Relaxed structures from a DFT study of Rh on Mo's site in free-standing monolayer 2H-MoSe2

They can include metastable forms and reference structures, such as a clean host or a free molecule. Learned potentials proposed many of the starting structures, and made any amorphous part.

A slab (Mo35RhSe72, charge +2, net moment 1 μB), relaxed in r2SCAN+rVV10:
108
Lattice="19.822 0 0 -9.911 17.1663 0 0 0 19" pbc="T T F"
Se 3.303 1.897 7.841
Se 6.61 1.908 7.838
Se 9.902 1.912 7.838
Se 13.189 1.916 7.839
Se 16.47 1.934 7.831
Se -1.66 4.781 7.82
Se 1.641 4.753 7.836
Se 4.955 4.762 7.842
Se 8.254 4.771 7.84
Se 11.549 4.776 7.84
Se 14.846 4.785 7.84
Se -3.308 7.627 7.841
Se 0.002 7.621 7.845
Se 3.307 7.618 7.844
Se 6.608 7.628 7.839
Se 9.905 7.631 7.84
Se 13.206 7.634 7.839
Se -4.949 10.48 7.841
Se -1.643 10.482 7.842
Se 1.661 10.484 7.842
Se 4.966 10.492 7.844
Se 8.264 10.493 7.841
Se 11.563 10.487 7.838
Se -6.573 13.326 7.835
Se -3.283 13.339 7.839
Se 0.011 13.347 7.841
Se 3.311 13.352 7.845
Se 6.614 13.367 7.835
Se 9.919 13.356 7.841
Se -8.182 16.167 7.839
Se -4.917 16.195 7.835
Se -1.641 16.211 7.841
Se 1.651 16.216 7.841
Se 4.939 16.212 7.82
Se -0.038 1.853 7.908
Se 8.286 16.272 7.907
Mo 6.619 0.003 9.5
Mo 9.912 0.006 9.5
Mo 13.212 0.006 9.5
Mo 16.439 0.043 9.5
Mo 1.649 2.855 9.5
Mo 4.955 2.852 9.501
Mo 8.253 2.863 9.5
Mo 11.546 2.868 9.5
Mo 14.834 2.879 9.5
Mo 18.093 2.907 9.5
Mo -0.007 5.702 9.501
Mo 3.298 5.702 9.501
Mo 6.604 5.722 9.501
Mo 9.902 5.726 9.5
Mo 13.199 5.732 9.5
Mo 16.512 5.72 9.5
Mo -1.653 8.575 9.501
Mo 1.657 8.575 9.501
Mo 4.962 8.578 9.5
Mo 8.257 8.585 9.5
Mo 11.557 8.586 9.5
Mo 14.862 8.578 9.5
Mo -3.296 11.436 9.5
Mo 0.009 11.438 9.5
Mo 3.313 11.442 9.5
Mo 9.918 11.448 9.5
Mo 13.218 11.432 9.5
Mo 6.621 11.458 9.5
Mo -8.217 14.285 9.5
Mo -4.933 14.292 9.5
Mo -1.641 14.302 9.5
Mo 1.658 14.309 9.5
Mo 4.968 14.321 9.5
Mo 8.262 14.31 9.5
Rh -9.75 17.072 9.501
Mo -6.569 17.139 9.5
Se -0.038 1.853 11.093
Se 8.286 16.272 11.093
Se 3.303 1.897 11.16
Se 6.61 1.908 11.163
Se 9.902 1.912 11.162
Se 13.189 1.916 11.16
Se 16.47 1.934 11.169
Se -1.661 4.781 11.18
Se 1.641 4.753 11.165
Se 4.955 4.762 11.159
Se 8.254 4.771 11.161
Se 11.549 4.775 11.161
Se 14.846 4.785 11.161
Se -3.308 7.627 11.16
Se 0.002 7.621 11.156
Se 3.307 7.618 11.157
Se 6.608 7.628 11.162
Se 9.905 7.632 11.161
Se 13.206 7.634 11.162
Se -4.949 10.48 11.16
Se -1.643 10.482 11.159
Se 1.661 10.485 11.159
Se 4.966 10.492 11.157
Se 8.264 10.493 11.159
Se 11.563 10.487 11.162
Se -6.573 13.326 11.166
Se -3.283 13.339 11.162
Se 0.011 13.347 11.159
Se 3.312 13.353 11.155
Se 6.614 13.368 11.164
Se 9.919 13.356 11.159
Se -8.182 16.167 11.161
Se -4.917 16.195 11.166
Se -1.64 16.211 11.16
Se 1.651 16.216 11.159
Se 4.939 16.212 11.18

A slab (Mo35RhSe72, charge +2, net moment 3 μB), relaxed in r2SCAN+rVV10:
108
Lattice="19.822 0 0 -9.911 17.1663 0 0 0 19" pbc="T T F"
Se 3.289 1.895 7.843
Se 6.6 1.904 7.84
Se 9.906 1.904 7.84
Se 13.203 1.904 7.842
Se 16.499 1.928 7.837
Se -1.66 4.803 7.82
Se 1.644 4.782 7.838
Se 4.952 4.76 7.843
Se 8.251 4.759 7.839
Se 11.554 4.767 7.841
Se 14.859 4.775 7.838
Se -3.307 7.636 7.841
Se 0.005 7.638 7.841
Se 3.304 7.627 7.839
Se 6.602 7.623 7.84
Se 9.909 7.62 7.84
Se 13.21 7.623 7.84
Se -4.947 10.481 7.84
Se -1.647 10.488 7.839
Se 1.657 10.494 7.841
Se 4.964 10.488 7.84
Se 8.255 10.476 7.844
Se 11.566 10.476 7.838
Se -6.579 13.321 7.825
Se -3.291 13.345 7.839
Se 9.923 13.321 7.836
Se 0.01 13.351 7.84
Se 3.312 13.352 7.847
Se 6.609 13.358 7.823
Se -4.942 16.196 7.839
Se -1.65 16.207 7.84
Se 1.655 16.216 7.841
Se 4.964 16.207 7.82
Se -0.026 1.941 7.866
Se -8.239 16.169 7.863
Se 8.346 16.26 7.932
Mo 16.465 0.028 9.5
Rh 0.155 0.084 9.5
Mo 4.942 2.849 9.501
Mo 1.643 2.884 9.501
Mo 8.253 2.854 9.501
Mo 11.554 2.861 9.5
Mo 14.848 2.871 9.5
Mo 18.116 2.929 9.5
Mo -3.307 5.73 9.5
Mo -0.012 5.73 9.501
Mo 3.303 5.72 9.501
Mo 6.604 5.717 9.501
Mo 9.899 5.714 9.501
Mo 13.211 5.718 9.5
Mo -1.649 8.584 9.501
Mo 1.659 8.587 9.501
Mo 4.952 8.578 9.501
Mo 8.257 8.568 9.501
Mo 11.561 8.577 9.501
Mo 14.861 8.578 9.501
Mo -6.599 11.427 9.501
Mo -3.296 11.442 9.501
Mo 0.002 11.443 9.501
Mo 3.315 11.438 9.5
Mo 9.914 11.422 9.5
Mo 6.609 11.455 9.5
Mo 8.264 14.241 9.5
Mo 11.595 14.225 9.5
Mo -4.948 14.287 9.501
Mo -1.644 14.3 9.501
Mo 1.657 14.312 9.5
Mo 4.973 14.315 9.5
Mo -6.591 17.14 9.501
Mo -3.3 17.164 9.501
Mo -0.003 17.163 9.501
Mo 3.318 17.157 9.5
Se -0.026 1.941 11.134
Se -8.24 16.169 11.138
Se 8.346 16.26 11.068
Se 3.289 1.895 11.158
Se 6.6 1.904 11.161
Se 9.907 1.904 11.161
Se 13.204 1.904 11.158
Se 16.499 1.927 11.163
Se -1.66 4.802 11.18
Se 1.644 4.782 11.164
Se 4.952 4.76 11.159
Se 8.251 4.759 11.162
Se 11.554 4.767 11.16
Se 14.859 4.775 11.162
Se -3.307 7.636 11.16
Se 0.005 7.638 11.16
Se 3.304 7.627 11.163
Se 6.603 7.623 11.161
Se 9.909 7.62 11.161
Se 13.21 7.623 11.161
Se -4.947 10.481 11.161
Se -1.647 10.488 11.162
Se 1.657 10.494 11.16
Se 4.964 10.488 11.16
Se 8.255 10.476 11.157
Se 11.566 10.476 11.163
Se -6.579 13.321 11.176
Se -3.291 13.345 11.162
Se 9.922 13.321 11.165
Se 0.01 13.351 11.161
Se 3.312 13.352 11.154
Se 6.609 13.358 11.177
Se -4.942 16.196 11.163
Se -1.65 16.207 11.161
Se 1.656 16.216 11.159
Se 4.964 16.207 11.18

A slab (Mo35RhSe72, net moment 1 μB), relaxed in r2SCAN+rVV10:
108
Lattice="19.822 0 0 -9.911 17.1663 0 0 0 19" pbc="T T F"
Se 3.369 1.945 7.823
Se 6.635 1.91 7.846
Se 9.921 1.908 7.842
Se 13.217 1.905 7.841
Se -1.635 4.764 7.826
Se 1.661 4.769 7.823
Se 4.973 4.79 7.846
Se 8.271 4.774 7.843
Se 11.572 4.77 7.844
Se 14.876 4.763 7.848
Se -3.302 7.623 7.845
Se 0.001 7.62 7.849
Se 3.303 7.629 7.84
Se 6.614 7.636 7.842
Se 9.918 7.634 7.844
Se 13.219 7.63 7.842
Se -4.959 10.494 7.845
Se -1.658 10.486 7.841
Se 1.641 10.482 7.842
Se 4.943 10.479 7.841
Se 8.259 10.492 7.841
Se 11.564 10.499 7.847
Se -0.012 13.345 7.842
Se 3.276 13.335 7.837
Se 6.565 13.322 7.838
Se -6.602 13.367 7.825
Se -3.311 13.356 7.85
Se 9.904 13.363 7.85
Se 8.136 16.14 7.803
Se -4.953 16.22 7.824
Se -1.653 16.212 7.841
Se 1.637 16.207 7.842
Se 4.911 16.191 7.839
Se 0.04 1.809 7.945
Se 16.528 1.895 7.85
Se -8.335 16.298 7.948
Mo 9.907 -0.001 9.501
Mo 3.392 0.087 9.501
Mo -1.652 2.893 9.501
Mo 1.774 2.898 9.501
Mo 4.993 2.882 9.501
Mo 8.28 2.867 9.501
Mo 11.572 2.861 9.501
Mo 14.87 2.851 9.501
Mo -3.287 5.712 9.501
Mo 0.007 5.703 9.501
Mo 3.299 5.731 9.501
Mo 6.624 5.736 9.5
Mo 9.921 5.727 9.501
Mo 13.223 5.723 9.501
Mo -4.956 8.582 9.501
Mo -1.654 8.581 9.501
Mo 1.654 8.579 9.5
Mo 4.953 8.58 9.5
Mo 8.264 8.589 9.5
Mo 11.569 8.587 9.5
Mo -3.306 11.443 9.501
Mo -0.009 11.439 9.5
Mo 3.29 11.435 9.5
Mo 6.594 11.428 9.5
Mo 9.905 11.45 9.5
Mo -6.607 11.462 9.501
Mo -8.233 14.283 9.5
Mo -4.97 14.32 9.501
Mo -1.654 14.308 9.501
Mo 1.637 14.297 9.5
Mo 4.919 14.283 9.5
Mo 8.206 14.271 9.5
Rh 9.654 17.032 9.501
Mo 6.556 17.135 9.5
Mo -3.299 17.157 9.501
Mo 3.284 17.163 9.5
Se 0.04 1.809 11.057
Se -8.334 16.298 11.054
Se 3.369 1.945 11.18
Se 6.636 1.91 11.156
Se 9.921 1.908 11.159
Se 13.217 1.905 11.16
Se 16.528 1.894 11.151
Se -1.635 4.764 11.175
Se 1.661 4.77 11.179
Se 4.973 4.791 11.155
Se 8.271 4.775 11.158
Se 11.571 4.77 11.157
Se 14.875 4.763 11.154
Se -3.302 7.624 11.156
Se 0.001 7.621 11.152
Se 3.304 7.629 11.16
Se 6.614 7.637 11.158
Se 9.918 7.635 11.157
Se 13.218 7.631 11.159
Se -4.959 10.494 11.156
Se -1.658 10.486 11.16
Se 1.641 10.483 11.159
Se 4.943 10.479 11.159
Se 8.258 10.492 11.159
Se 11.563 10.499 11.154
Se -0.012 13.345 11.159
Se 3.276 13.335 11.163
Se 6.565 13.322 11.161
Se -6.603 13.367 11.176
Se -3.311 13.356 11.152
Se 9.903 13.364 11.15
Se 8.138 16.14 11.197
Se -4.954 16.219 11.178
Se -1.653 16.212 11.161
Se 1.637 16.206 11.159
Se 4.911 16.19 11.161

A slab (Mo35RhSe72, net moment 3 μB), relaxed in r2SCAN+rVV10:
108
Lattice="19.822 0 0 -9.911 17.1663 0 0 0 19" pbc="T T F"
Se 3.31 1.91 7.847
Se 6.612 1.906 7.846
Se 9.911 1.907 7.842
Se 13.21 1.906 7.843
Se 16.514 1.91 7.845
Se -1.65 4.794 7.827
Se 1.65 4.792 7.829
Se 4.957 4.772 7.846
Se 8.259 4.768 7.845
Se 11.562 4.768 7.844
Se 14.865 4.772 7.844
Se -3.305 7.634 7.843
Se 0 7.639 7.845
Se 3.305 7.633 7.844
Se 6.607 7.628 7.844
Se 9.911 7.628 7.844
Se 13.214 7.629 7.843
Se -4.952 10.486 7.843
Se -1.65 10.49 7.842
Se 1.65 10.49 7.842
Se 4.952 10.486 7.843
Se 8.256 10.486 7.845
Se 11.566 10.486 7.845
Se -6.584 13.34 7.829
Se -3.295 13.345 7.845
Se 0 13.349 7.841
Se 3.295 13.345 7.843
Se 6.585 13.34 7.827
Se 9.912 13.343 7.845
Se -4.935 16.198 7.829
Se -1.648 16.21 7.843
Se 1.647 16.21 7.842
Se 4.934 16.197 7.825
Se 0 1.909 7.891
Se -8.253 16.209 7.89
Se 8.257 16.212 7.891
Mo 3.371 0.001 9.502
Mo 9.911 0 9.5
Mo 16.449 -0.001 9.499
Mo -1.686 2.921 9.5
Mo 1.687 2.917 9.502
Mo 4.963 2.864 9.502
Mo 8.262 2.86 9.501
Mo 11.56 2.86 9.5
Mo 14.859 2.865 9.5
Mo -3.301 5.729 9.501
Mo 0 5.731 9.502
Mo 3.301 5.729 9.502
Mo 6.608 5.723 9.502
Mo 9.911 5.721 9.501
Mo 13.214 5.724 9.501
Mo -4.956 8.582 9.501
Mo -1.653 8.587 9.501
Mo 1.654 8.587 9.502
Mo 4.956 8.582 9.502
Mo 8.258 8.58 9.501
Mo 11.564 8.58 9.501
Mo -6.599 11.442 9.501
Mo -3.3 11.439 9.501
Mo 0 11.443 9.501
Mo 3.3 11.439 9.501
Mo 6.599 11.442 9.501
Mo 9.911 11.435 9.501
Mo 8.227 14.245 9.5
Mo 11.595 14.245 9.501
Mo -4.946 14.299 9.502
Mo -1.646 14.303 9.501
Mo 1.647 14.303 9.5
Mo 4.947 14.3 9.499
Rh -9.906 17.163 9.504
Mo -3.298 17.159 9.502
Mo 3.299 17.159 9.499
Se -0.002 1.907 11.109
Se -8.256 16.209 11.112
Se 8.258 16.213 11.107
Se 3.31 1.91 11.158
Se 6.612 1.906 11.158
Se 9.912 1.907 11.159
Se 13.211 1.906 11.156
Se 16.513 1.909 11.154
Se -1.65 4.793 11.175
Se 1.65 4.792 11.175
Se 4.957 4.772 11.159
Se 8.26 4.768 11.158
Se 11.563 4.767 11.157
Se 14.865 4.771 11.157
Se -3.305 7.633 11.159
Se 0 7.639 11.158
Se 3.305 7.633 11.16
Se 6.608 7.629 11.16
Se 9.911 7.628 11.158
Se 13.214 7.628 11.159
Se -4.952 10.486 11.159
Se -1.65 10.491 11.161
Se 1.651 10.491 11.16
Se 4.952 10.487 11.159
Se 8.256 10.486 11.157
Se 11.565 10.486 11.157
Se -6.585 13.34 11.174
Se -3.294 13.345 11.158
Se 0.001 13.349 11.16
Se 3.295 13.346 11.157
Se 6.585 13.341 11.173
Se 9.911 13.343 11.156
Se -4.934 16.197 11.175
Se -1.647 16.21 11.159
Se 1.648 16.211 11.158
Se 4.934 16.198 11.173

A slab (Mo35RhSe72, net moment 1 μB), relaxed in r2SCAN+rVV10:
108
Lattice="19.822 0 0 -9.911 17.1663 0 0 0 19" pbc="T T F"
Se 3.313 1.912 7.846
Se 6.613 1.906 7.845
Se 9.911 1.907 7.842
Se 13.209 1.905 7.844
Se 16.51 1.91 7.843
Se -1.648 4.788 7.829
Se 1.65 4.794 7.827
Se 4.957 4.773 7.846
Se 8.26 4.768 7.844
Se 11.562 4.768 7.844
Se 14.864 4.771 7.844
Se -3.305 7.632 7.843
Se -0.001 7.638 7.845
Se 3.304 7.634 7.843
Se 6.607 7.629 7.843
Se 9.911 7.628 7.844
Se 13.214 7.629 7.842
Se -4.954 10.487 7.843
Se -1.652 10.49 7.842
Se 1.649 10.49 7.841
Se 4.951 10.486 7.842
Se 8.254 10.486 7.845
Se 11.565 10.487 7.845
Se -6.588 13.344 7.829
Se -3.296 13.345 7.845
Se -0.001 13.348 7.841
Se 3.295 13.346 7.844
Se 6.584 13.34 7.825
Se 9.91 13.342 7.843
Se -4.934 16.197 7.827
Se -1.647 16.21 7.843
Se 1.646 16.21 7.842
Se 4.935 16.197 7.825
Se 0.006 1.912 7.886
Se -8.251 16.214 7.886
Se 8.274 16.22 7.905
Rh 0.019 0.01 9.5
Mo 3.377 0.004 9.501
Mo 9.911 -0.001 9.5
Mo 16.446 0.003 9.499
Mo 1.693 2.922 9.501
Mo 4.964 2.865 9.502
Mo 8.262 2.86 9.501
Mo 11.56 2.86 9.5
Mo 14.859 2.863 9.5
Mo 18.129 2.912 9.5
Mo -3.3 5.727 9.5
Mo 0.001 5.73 9.501
Mo 3.3 5.73 9.502
Mo 6.609 5.724 9.501
Mo 9.911 5.722 9.501
Mo 13.213 5.724 9.5
Mo -4.957 8.582 9.501
Mo -1.655 8.587 9.501
Mo 1.653 8.588 9.501
Mo 4.955 8.583 9.501
Mo 8.257 8.58 9.501
Mo 11.564 8.581 9.501
Mo -6.601 11.444 9.501
Mo -3.301 11.439 9.501
Mo -0.001 11.443 9.501
Mo 3.299 11.439 9.5
Mo 6.597 11.443 9.5
Mo 9.909 11.436 9.501
Mo 8.227 14.24 9.5
Mo 11.586 14.243 9.501
Mo -4.948 14.301 9.501
Mo -1.647 14.303 9.501
Mo 1.646 14.303 9.5
Mo 4.949 14.301 9.5
Mo -3.298 17.158 9.501
Mo 3.298 17.157 9.5
Se 0.005 1.911 11.114
Se -8.253 16.214 11.115
Se 8.273 16.221 11.094
Se 3.313 1.912 11.156
Se 6.613 1.906 11.157
Se 9.911 1.907 11.159
Se 13.209 1.904 11.156
Se 16.51 1.91 11.157
Se -1.649 4.788 11.172
Se 1.65 4.794 11.175
Se 4.957 4.773 11.157
Se 8.26 4.768 11.158
Se 11.563 4.768 11.157
Se 14.864 4.771 11.156
Se -3.305 7.632 11.158
Se -0.001 7.638 11.157
Se 3.304 7.634 11.159
Se 6.607 7.629 11.159
Se 9.911 7.629 11.158
Se 13.214 7.628 11.159
Se -4.954 10.487 11.159
Se -1.651 10.49 11.16
Se 1.649 10.491 11.16
Se 4.951 10.487 11.159
Se 8.254 10.486 11.156
Se 11.564 10.487 11.157
Se -6.589 13.344 11.172
Se -3.296 13.345 11.157
Se 0 13.349 11.16
Se 3.295 13.346 11.156
Se 6.584 13.341 11.175
Se 9.909 13.342 11.158
Se -4.934 16.197 11.175
Se -1.647 16.21 11.159
Se 1.647 16.21 11.158
Se 4.935 16.197 11.174

A slab (Mo35RhSe72, net moment 1 μB), relaxed in r2SCAN+rVV10:
108
Lattice="19.822 0 0 -9.911 17.1663 0 0 0 19" pbc="T T F"
Se 0.07 1.941 7.768
Se 3.385 1.948 7.78
Se 6.645 1.914 7.814
Se 9.929 1.908 7.815
Se 13.226 1.898 7.816
Se 16.546 1.87 7.826
Se -1.631 4.747 7.8
Se 1.678 4.792 7.778
Se 4.984 4.799 7.81
Se 8.28 4.777 7.815
Se 11.577 4.768 7.816
Se 14.879 4.75 7.814
Se -3.304 7.62 7.814
Se -0.001 7.626 7.812
Se 3.306 7.638 7.809
Se 6.618 7.642 7.818
Se 9.92 7.637 7.82
Se 13.218 7.63 7.815
Se -4.971 10.502 7.82
Se -1.666 10.489 7.814
Se 1.636 10.485 7.817
Se 4.939 10.48 7.822
Se 8.257 10.496 7.826
Se 11.553 10.506 7.825
Se -0.018 13.346 7.818
Se 3.273 13.333 7.821
Se 6.558 13.312 7.829
Se -6.635 13.39 7.819
Se -3.322 13.361 7.822
Se 9.887 13.375 7.849
Se 8.155 16.132 7.83
Se -4.947 16.226 7.798
Se -1.652 16.213 7.814
Se 1.637 16.203 7.818
Se 4.909 16.18 7.828
Se -8.312 16.329 7.903
Mo 1.772 2.903 9.433
Mo 6.616 -0.002 9.473
Mo 9.909 -0.001 9.475
Mo 3.392 0.095 9.468
Mo -1.613 2.846 9.455
Mo 14.884 2.84 9.473
Mo 5.002 2.892 9.465
Mo 8.287 2.869 9.472
Mo 11.581 2.859 9.474
Mo -3.288 5.703 9.466
Mo 0.015 5.708 9.457
Mo 3.312 5.74 9.465
Mo 6.63 5.739 9.471
Mo 9.928 5.727 9.474
Mo 13.229 5.719 9.471
Mo -1.656 8.578 9.469
Mo 1.65 8.579 9.471
Mo 4.953 8.58 9.476
Mo 8.266 8.59 9.479
Mo 11.57 8.59 9.476
Mo 14.865 8.583 9.471
Mo -3.315 11.447 9.473
Mo -0.016 11.438 9.474
Mo 3.283 11.432 9.48
Mo 6.587 11.42 9.488
Mo -6.621 11.468 9.477
Mo 9.899 11.452 9.489
Mo -8.265 14.343 9.486
Mo -4.974 14.329 9.475
Mo -1.662 14.309 9.475
Mo 1.631 14.296 9.479
Mo 4.912 14.273 9.491
Mo 8.174 14.272 9.513
Mo 6.567 17.109 9.489
Mo 3.282 17.16 9.479
Rh 9.66 16.864 9.566
Se 0.072 1.788 10.978
Se 6.638 1.918 11.125
Se 9.926 1.91 11.131
Se 13.226 1.904 11.135
Se 16.555 1.889 11.122
Se 3.365 1.961 11.133
Se -1.625 4.741 11.116
Se 1.67 4.766 11.126
Se 4.978 4.795 11.124
Se 8.277 4.776 11.13
Se 11.579 4.769 11.13
Se 14.884 4.754 11.124
Se -3.301 7.615 11.123
Se -0.002 7.614 11.12
Se 3.3 7.628 11.133
Se 6.615 7.635 11.134
Se 9.922 7.632 11.133
Se 13.223 7.627 11.13
Se -4.966 10.497 11.127
Se -1.667 10.484 11.13
Se 1.631 10.478 11.134
Se 4.932 10.47 11.141
Se 8.256 10.486 11.145
Se 11.562 10.499 11.135
Se -0.022 13.344 11.134
Se 3.262 13.329 11.146
Se -6.622 13.381 11.138
Se -3.321 13.359 11.126
Se 9.902 13.363 11.144
Se -4.949 16.232 11.148
Se -1.653 16.215 11.134
Se 1.631 16.205 11.137
Se 4.898 16.187 11.146
Se -8.284 16.293 11.083
Se 6.541 13.296 11.164
Se 8.092 16.109 11.232

A slab (Mo35RhSe72, charge +1), relaxed in r2SCAN+rVV10:
108
Lattice="19.822 0 0 -9.911 17.1663 0 0 0 19" pbc="T T F"
Se 6.649 1.917 7.843
Se 9.927 1.911 7.84
Se 13.217 1.905 7.839
Se 16.529 1.887 7.846
Se 3.394 1.959 7.816
Se -1.628 4.734 7.838
Se 1.671 4.765 7.821
Se 4.985 4.799 7.843
Se 8.28 4.78 7.84
Se 11.575 4.772 7.842
Se 14.875 4.756 7.844
Se -3.303 7.613 7.847
Se -0.001 7.61 7.848
Se 3.306 7.627 7.839
Se 6.619 7.641 7.84
Se 9.921 7.637 7.842
Se 13.218 7.631 7.84
Se -4.969 10.498 7.846
Se -1.665 10.482 7.842
Se 1.637 10.478 7.842
Se 4.941 10.477 7.84
Se 8.259 10.493 7.838
Se 11.557 10.503 7.844
Se -0.018 13.344 7.842
Se 3.271 13.332 7.837
Se 6.557 13.315 7.836
Se -6.625 13.388 7.838
Se -3.32 13.36 7.848
Se 9.899 13.37 7.846
Se 8.129 16.137 7.812
Se -4.949 16.23 7.821
Se -1.652 16.215 7.839
Se 1.633 16.206 7.84
Se 4.899 16.187 7.836
Se 0.07 1.803 7.934
Se -8.315 16.325 7.934
Mo 6.616 0.001 9.5
Mo 9.908 0.002 9.5
Mo 3.397 0.106 9.5
Mo -1.63 2.838 9.5
Mo 14.873 2.844 9.5
Mo 1.791 2.888 9.5
Mo 5.01 2.892 9.5
Mo 8.289 2.873 9.5
Mo 11.577 2.862 9.5
Mo -3.288 5.693 9.5
Mo 0.014 5.69 9.5
Mo 3.309 5.729 9.5
Mo 6.633 5.741 9.5
Mo 9.927 5.731 9.5
Mo 13.226 5.722 9.5
Mo -1.656 8.572 9.5
Mo 1.652 8.572 9.5
Mo 4.956 8.579 9.5
Mo 8.268 8.594 9.5
Mo 11.569 8.592 9.5
Mo 14.863 8.58 9.5
Mo -3.315 11.446 9.5
Mo -0.014 11.435 9.5
Mo 3.288 11.432 9.5
Mo 6.595 11.426 9.5
Mo -6.624 11.471 9.5
Mo 9.9 11.457 9.5
Mo -8.267 14.335 9.5
Mo -4.976 14.332 9.5
Mo -1.661 14.31 9.5
Mo 1.634 14.297 9.5
Mo 4.916 14.282 9.5
Mo 8.194 14.284 9.5
Rh 9.647 17.014 9.5
Mo 6.556 17.12 9.5
Mo 3.282 17.164 9.5
Se 0.07 1.803 11.066
Se -8.315 16.325 11.065
Se 6.649 1.917 11.157
Se 9.927 1.911 11.16
Se 13.217 1.905 11.161
Se 16.529 1.887 11.154
Se 3.394 1.959 11.183
Se -1.628 4.734 11.162
Se 1.671 4.765 11.179
Se 4.985 4.799 11.157
Se 8.28 4.78 11.16
Se 11.575 4.772 11.158
Se 14.875 4.756 11.156
Se -3.303 7.613 11.154
Se 0 7.61 11.152
Se 3.306 7.627 11.161
Se 6.619 7.641 11.16
Se 9.921 7.637 11.158
Se 13.218 7.631 11.16
Se -4.969 10.499 11.154
Se -1.665 10.482 11.158
Se 1.637 10.478 11.158
Se 4.941 10.477 11.159
Se 8.259 10.493 11.161
Se 11.557 10.503 11.156
Se -0.018 13.344 11.158
Se 3.271 13.332 11.163
Se 6.557 13.315 11.164
Se -6.625 13.388 11.162
Se -3.32 13.36 11.152
Se 9.899 13.37 11.154
Se 8.13 16.137 11.188
Se -4.948 16.23 11.179
Se -1.652 16.215 11.16
Se 1.633 16.206 11.159
Se 4.899 16.187 11.164

A slab (Mo35RhSe72, charge +1, net moment 2 μB), relaxed in r2SCAN+rVV10:
108
Lattice="19.822 0 0 -9.911 17.1663 0 0 0 19" pbc="T T F"
Se 3.334 1.914 7.838
Se 6.623 1.912 7.842
Se 9.911 1.912 7.84
Se 13.2 1.912 7.84
Se 16.49 1.914 7.836
Se -1.647 4.765 7.824
Se 1.649 4.764 7.825
Se 4.964 4.777 7.843
Se 8.263 4.775 7.842
Se 11.56 4.775 7.841
Se 14.859 4.777 7.841
Se -3.305 7.624 7.842
Se 0.001 7.619 7.846
Se 3.306 7.623 7.843
Se 6.612 7.634 7.841
Se 9.911 7.636 7.842
Se 13.211 7.635 7.84
Se -4.954 10.487 7.842
Se -1.65 10.483 7.841
Se 1.651 10.482 7.841
Se 4.955 10.486 7.843
Se 8.262 10.496 7.843
Se 11.561 10.497 7.843
Se -6.589 13.347 7.836
Se -3.293 13.344 7.843
Se 0 13.345 7.841
Se 3.294 13.343 7.842
Se 6.59 13.347 7.836
Se 9.912 13.367 7.847
Se -4.917 16.2 7.825
Se -1.642 16.211 7.841
Se 1.643 16.211 7.84
Se 4.918 16.199 7.823
Se 0.001 1.807 7.932
Se -8.212 16.217 7.869
Se 8.211 16.215 7.866
Mo 3.394 0.015 9.501
Mo 6.621 -0.001 9.501
Mo 9.911 0.003 9.5
Mo 13.202 -0.001 9.499
Mo 16.429 0.014 9.499
Mo 1.702 2.888 9.5
Mo 4.975 2.87 9.501
Mo 8.266 2.867 9.501
Mo 11.557 2.866 9.499
Mo 14.848 2.87 9.499
Mo 18.121 2.889 9.499
Mo -3.299 5.715 9.499
Mo 0 5.701 9.499
Mo 3.3 5.715 9.5
Mo 6.613 5.73 9.501
Mo 9.911 5.729 9.5
Mo 13.21 5.73 9.499
Mo -1.654 8.576 9.499
Mo 1.655 8.576 9.5
Mo 4.958 8.58 9.501
Mo 8.261 8.59 9.501
Mo 11.562 8.59 9.5
Mo 14.864 8.581 9.5
Mo -6.606 11.446 9.501
Mo -3.3 11.437 9.5
Mo 0 11.437 9.5
Mo 3.301 11.437 9.5
Mo 6.607 11.446 9.501
Mo 9.911 11.455 9.501
Mo -8.227 14.3 9.5
Mo -4.943 14.304 9.501
Mo -1.646 14.303 9.5
Mo 1.647 14.303 9.499
Mo 4.943 14.304 9.5
Mo 8.229 14.3 9.5
Rh 9.909 16.988 9.5
Se 0 1.807 11.066
Se -8.213 16.218 11.131
Se 8.212 16.217 11.132
Se 3.333 1.914 11.163
Se 6.623 1.912 11.159
Se 9.912 1.911 11.16
Se 13.201 1.912 11.158
Se 16.49 1.914 11.161
Se -1.648 4.764 11.174
Se 1.648 4.764 11.175
Se 4.964 4.777 11.159
Se 8.263 4.775 11.159
Se 11.561 4.775 11.158
Se 14.859 4.777 11.157
Se -3.305 7.623 11.157
Se 0 7.619 11.153
Se 3.305 7.623 11.158
Se 6.611 7.634 11.161
Se 9.912 7.636 11.159
Se 13.212 7.634 11.16
Se -4.954 10.487 11.158
Se -1.65 10.482 11.158
Se 1.651 10.482 11.159
Se 4.954 10.487 11.158
Se 8.261 10.496 11.159
Se 11.562 10.496 11.159
Se -6.589 13.348 11.165
Se -3.293 13.343 11.158
Se 0.001 13.345 11.159
Se 3.294 13.344 11.157
Se 6.59 13.347 11.164
Se 9.911 13.367 11.154
Se -4.917 16.199 11.177
Se -1.642 16.211 11.16
Se 1.643 16.211 11.159
Se 4.918 16.2 11.175
